Relaxed surfaces of CdMgS2 (I-42d)

Miller indices refer to the conventional cell with roughly a = 5.8 Å, c = 11.4 Å. A slab's termination, or an adsorbate's site, needn't be the most stable one. Unless it was free, the lattice is the bulk crystal's, which may come from another functional.

A (110) slab (6 Cd, 6 Mg and 12 S atoms), relaxed in r2SCAN+rVV10:
24
Lattice="7.0391 0 0 -2.3548 6.6335 0 0 0 24.6506" pbc="T T F"
S 2.376 5.845 7.042
S -0.071 2.46 7.18
Mg 6.832 0.143 7.62
Cd 2.084 3.5 7.693
Mg -1.131 3.273 9.192
S -1.147 5.72 9.244
Cd 1.248 6.587 9.16
S 3.608 2.482 9.394
S 0.086 2.505 11.206
S 2.363 5.714 11.311
Mg 2.406 3.27 11.376
Cd -2.291 6.596 11.362
S 3.541 2.397 13.339
Cd -1.113 3.279 13.289
Mg 1.229 6.587 13.274
S -1.091 5.821 13.444
S 2.431 5.799 15.257
S 0.031 2.403 15.406
Cd 2.425 3.271 15.491
Mg -2.309 6.59 15.458
Cd 3.261 0.183 16.958
Mg 5.654 3.46 17.03
S -1.248 5.777 17.471
S 3.554 2.529 17.608

A (102) slab (12 Cd, 12 Mg and 24 S atoms), relaxed in r2SCAN+rVV10:
48
Lattice="5.7422 0 0 0 16.2524 0 0 0 24.6575" pbc="T T F"
S 4.314 2.1 7.048
S 4.381 6.096 7.089
S 4.209 14.225 7.136
S 4.261 10.092 7.177
Mg 5.49 4.077 7.608
Mg 5.481 8.12 7.621
Cd 5.436 0.016 7.699
Cd 5.425 12.178 7.719
Cd 2.971 2.052 9.171
Cd 2.969 6.098 9.162
Mg 2.929 10.144 9.188
Mg 2.929 14.227 9.191
S 1.433 4.071 9.319
S 1.497 8.171 9.255
S 1.595 12.189 9.323
S 1.528 16.217 9.39
S 4.38 14.288 11.198
S 4.464 2.037 11.271
S 4.367 6.037 11.322
S 4.287 10.163 11.255
Mg 0.083 0.008 11.372
Mg 0.078 4.072 11.363
Cd 0.07 8.127 11.375
Cd 0.077 12.192 11.383
Cd 2.941 2.045 13.282
S 1.496 4.135 13.336
Mg 2.949 6.099 13.294
Mg 2.954 10.163 13.285
Cd 2.948 14.232 13.275
S 1.416 0.008 13.403
S 1.593 8.134 13.387
S 1.509 12.136 13.46
S 4.304 6.101 15.339
S 4.399 10.207 15.268
S 4.466 14.235 15.334
S 4.368 2 15.403
Mg 0.058 0.028 15.47
Cd 0.098 4.073 15.496
Cd 0.1 8.12 15.486
Mg 0.058 12.197 15.467
Cd 2.554 14.246 16.939
Mg 2.609 2.052 17.037
Mg 2.619 6.094 17.049
Cd 2.565 10.155 16.958
S 1.39 0.079 17.481
S 1.338 12.199 17.521
S 1.51 4.076 17.568
S 1.443 8.072 17.609

A (103) slab (16 Cd, 16 Mg and 32 S atoms), relaxed in r2SCAN+rVV10 with the first 22 atoms held:
64
Lattice="10.7469 0 0 3.0682 11.067 0 0 0 27.1328" pbc="T T F"
S 6.854 2.569 11.621
S 8.388 8.102 11.621
Cd 8.458 0.634 11.972
Cd 9.992 6.168 11.972
S 10.784 1.567 12.371
S 12.318 7.101 12.371
Cd 3.085 5.104 12.769
Cd 4.619 10.637 12.769
S 3.922 0.402 13.121
S 5.456 5.936 13.121
Mg 6.924 4.039 13.566
Mg 8.458 9.573 13.566
S 9.205 4.809 13.965
S 10.739 10.342 13.965
Mg 10.763 2.975 14.363
Mg 12.298 8.508 14.363
S 2.252 3.845 14.809
S 3.786 9.378 14.809
Cd 3.856 1.91 15.16
Cd 5.39 7.444 15.16
S 6.182 2.843 15.559
S 7.716 8.377 15.559
S 9.579 8.395 7.344
S 7.519 1.934 7.632
S 0.961 1.668 8.298
Mg 10.802 6.578 8.312
S 2.381 7.013 8.312
Mg 9.801 10.736 8.263
Mg 9.491 0.972 8.444
Cd 7.935 8.33 9.122
Cd 3.95 5.395 9.215
S 6.378 6.009 9.153
Cd 5.156 10.833 9.23
S 7.623 10.99 9.304
Cd 7.603 3.742 9.41
S 10.02 4.78 9.811
S 11.686 10.297 9.881
Mg 13.024 8.329 10.333
Mg 0.837 2.941 10.372
S 3.191 3.547 10.747
S 4.576 9.012 10.813
Mg 4.691 1.583 11.117
Mg 6.18 7.194 11.275
Cd 7.687 0.883 15.943
Cd 9.093 6.287 16.061
S 10.09 1.658 16.305
S 11.546 7.167 16.26
Mg 2.409 5.4 16.796
Mg 3.912 10.856 16.807
S 3.161 0.519 17.143
S 4.728 6.17 17.312
Mg 7.864 9.674 17.484
Mg 6.202 4.115 17.734
Cd 10.119 3.572 17.914
Cd 11.894 8.927 17.956
S 10.054 10.635 17.993
S 8.321 5.187 18.158
Cd 3.118 2.56 18.664
S 1.524 4.347 18.8
Cd 5.163 8.226 18.817
S 3.221 9.781 18.874
Mg 5.328 0.351 19.622
S 5.358 2.722 19.641
S 7.256 9.213 19.75
